Relaxed structures: I-42m V3S(110) on Fm-3m LaSe(100)

3 cells of V3S(110) on 5 of LaSe(100), with [1-13] along [01-3]; the film is strained by +2.5% and +0.3% in the plane and −0.8% along its normal. The learned potential PET-MAD placed the film on the substrate, for up to three pairs of terminations. DFT then relaxed up to 6 Å on each side of the interface, with the rest of the substrate held and the rest of the film rigid, and the same atoms of each slab alone.

The interface (20 La, 24 S, 20 Se and 72 V atoms), relaxed in r2SCAN+rVV10:
136
Lattice="4.3016 8.6033 0 -8.6033 4.3016 0 0 0 35.84" pbc="T T F"
Se -0.001 0.008 6.504
Se -4.303 4.31 6.504
Se -0.001 4.31 6.504
Se -4.303 8.611 6.504
Se -0.001 8.611 6.504
La -2.153 2.159 6.797
La -6.455 6.461 6.797
La -2.153 6.461 6.797
La 2.149 6.461 6.797
La -2.153 10.762 6.797
La -0.001 0.003 9.654
Se -2.152 2.154 9.699
La -4.303 4.304 9.654
La -0.001 4.304 9.654
Se -6.454 6.455 9.699
Se -2.152 6.455 9.699
Se 2.15 6.455 9.699
La -4.303 8.606 9.654
La -0.001 8.606 9.654
Se -2.152 10.757 9.699
La -2.155 2.122 12.651
Se -4.304 4.295 12.737
La -6.46 6.441 12.662
La 2.137 6.434 12.72
La -2.164 6.461 12.728
Se -0.012 8.588 12.696
La -2.154 10.743 12.701
Se -4.304 12.878 12.734
Se -0.012 4.285 12.757
Se -4.313 8.599 12.814
Se -2.174 2.121 15.561
Se -6.483 6.423 15.608
La 0.048 8.606 15.747
Se -2.116 10.8 15.716
La -0.115 4.248 15.837
Se -2.191 6.47 15.826
La -4.318 4.248 15.863
Se 2.128 6.369 15.897
La 4.217 8.601 15.863
La -4.27 8.499 16.068
V -2.132 1.79 18.026
V -3.463 6.056 18.232
V -6.211 6.17 18.215
V -5.076 10.441 18.195
V -1.533 7.697 18.344
V 0.948 6.198 18.364
V -0.617 10.491 18.363
V -2.902 11.997 18.351
S 0.122 1.139 18.524
V 0.031 3.496 18.586
S -4.988 4.245 18.634
S -6.362 8.493 18.557
S 0.738 8.56 18.563
S -2.834 9.675 18.6
S -1.247 5.425 18.703
V -2.774 3.718 19.24
V 2.966 8.057 19.314
V -4.231 8.008 19.404
V -7.429 4.677 20.545
V -0.901 2.081 20.58
V -5.325 2.943 20.573
V -4.724 5.577 20.611
V 2.444 5.587 20.591
V -2.336 6.386 20.63
V -6.727 7.234 20.597
V 0.406 7.286 20.563
V -1.706 8.957 20.599
V 0.993 9.898 20.574
V -3.774 10.702 20.619
V -0.248 4.659 20.657
V -2.782 3.698 21.781
V -4.222 8.018 21.815
V 2.95 8.023 21.784
S 0.126 1.146 22.489
S -4.997 4.215 22.508
S -1.332 5.435 22.54
S -6.463 8.538 22.497
S 0.726 8.536 22.488
S -2.749 9.757 22.513
V -0.123 3.445 22.944
V -6.185 6.222 22.922
V 0.976 6.243 22.935
V -1.557 7.769 22.928
V -0.457 10.521 22.935
V -2.988 12.073 22.925
V -2.075 1.573 23.245
V -3.509 5.875 23.245
V -4.943 10.177 23.245
V -2.791 3.722 24.554
V -4.225 8.024 24.554
V 2.944 8.024 24.554
V 0.594 1.293 24.846
V -5.468 4.081 24.841
V 1.701 4.081 24.841
V -0.84 5.595 24.846
V 0.267 8.383 24.841
V -2.273 9.896 24.846
S -0.611 3.266 25.214
S -5.706 6.37 25.229
S 1.464 6.37 25.229
S -2.045 7.568 25.214
S 0.03 10.671 25.229
S -3.479 11.869 25.214
V -2.055 1.522 25.952
V -3.489 5.824 25.952
V -4.923 10.126 25.952
V 0.404 2.53 27.15
V -1.03 6.832 27.15
V -2.464 11.133 27.15
V -4.015 3.376 27.177
V -1.578 4.186 27.165
V -6.039 5.164 27.162
V 1.131 5.164 27.162
V -5.449 7.678 27.177
V 1.72 7.678 27.177
V -3.012 8.487 27.165
V 4.157 8.487 27.165
V -0.303 9.466 27.162
V -2.055 1.557 28.408
V -3.489 5.859 28.408
V -4.923 10.161 28.408
V -5.507 3.991 29.168
V 1.663 3.991 29.168
V -7.927 5.572 29.163
V -0.758 5.572 29.163
V 0.229 8.293 29.168
V -2.192 9.874 29.163
S -0.582 3.218 29.346
S -2.016 7.52 29.346
S -3.45 11.821 29.346
V -2.828 3.88 29.426
S -5.666 6.304 29.352
S 1.504 6.304 29.352
V -4.262 8.182 29.426
V 2.907 8.182 29.426
S 0.07 10.605 29.352

The strained slab of I-42m V3S(110) alone (24 S and 72 V atoms), relaxed in r2SCAN+rVV10:
96
Lattice="4.3016 8.6033 0 -8.6033 4.3016 0 0 0 25.6" pbc="T T F"
S 0.084 1.137 7.323
V -2.155 1.757 7.28
S -5.006 4.218 7.315
S -1.35 5.438 7.321
V -3.589 6.058 7.282
S -6.441 8.52 7.316
S 0.729 8.52 7.317
S -2.783 9.74 7.322
V -5.022 10.359 7.283
V -0.088 3.507 7.398
V -6.293 6.218 7.394
V 0.876 6.218 7.395
V -1.521 7.809 7.398
V -0.557 10.52 7.394
V -2.954 12.111 7.398
V -2.827 3.774 8.211
V -4.261 8.076 8.211
V 2.909 8.076 8.211
V -0.935 2.09 9.488
V -5.355 2.99 9.469
V -7.502 4.665 9.473
V -0.334 4.665 9.473
V -4.764 5.592 9.486
V 2.405 5.592 9.486
V -2.369 6.392 9.489
V -6.789 7.291 9.469
V 0.381 7.291 9.469
V -1.767 8.967 9.473
V 0.972 9.894 9.485
V -3.802 10.694 9.489
V -2.812 3.715 10.705
V -4.246 8.017 10.705
V 2.923 8.017 10.706
S 0.084 1.149 11.41
S -5.027 4.231 11.406
S -1.35 5.451 11.411
S -6.461 8.533 11.406
S 0.708 8.533 11.406
S -2.784 9.752 11.411
V -0.154 3.465 11.83
V -6.218 6.228 11.833
V 0.952 6.229 11.833
V -1.587 7.766 11.829
V -0.482 10.53 11.833
V -3.021 12.068 11.83
V -2.102 1.58 12.149
V -3.536 5.882 12.149
V -4.969 10.183 12.149
V -2.818 3.729 13.459
V -4.252 8.03 13.459
V 2.917 8.03 13.459
V -5.495 4.088 13.746
V 1.674 4.088 13.746
V 0.24 8.39 13.746
V 0.568 1.3 13.751
V -0.866 5.601 13.751
V -2.3 9.903 13.751
S -0.638 3.273 14.118
S -5.733 6.376 14.133
S 1.437 6.376 14.133
S -2.072 7.574 14.118
S 0.003 10.678 14.133
S -3.505 11.876 14.118
V -2.082 1.529 14.856
V -3.516 5.831 14.856
V -4.95 10.132 14.856
V 0.377 2.537 16.054
V -4.042 3.383 16.082
V -1.605 4.192 16.069
V -6.066 5.171 16.066
V 1.104 5.171 16.066
V -1.057 6.838 16.054
V -5.476 7.684 16.082
V 1.693 7.684 16.082
V -3.039 8.494 16.069
V 4.13 8.494 16.069
V -0.33 9.472 16.066
V -2.491 11.14 16.054
V -2.082 1.564 17.312
V -3.516 5.866 17.312
V -4.949 10.167 17.312
V -5.533 3.998 18.072
V 1.636 3.998 18.072
V -7.954 5.579 18.067
V -0.785 5.579 18.067
V 0.202 8.299 18.072
V -2.219 9.881 18.067
S -0.609 3.225 18.25
V -2.855 3.887 18.331
S -5.692 6.311 18.256
S 1.477 6.311 18.256
S -2.043 7.526 18.25
V -4.289 8.188 18.331
V 2.88 8.188 18.331
S 0.043 10.612 18.256
S -3.477 11.828 18.25
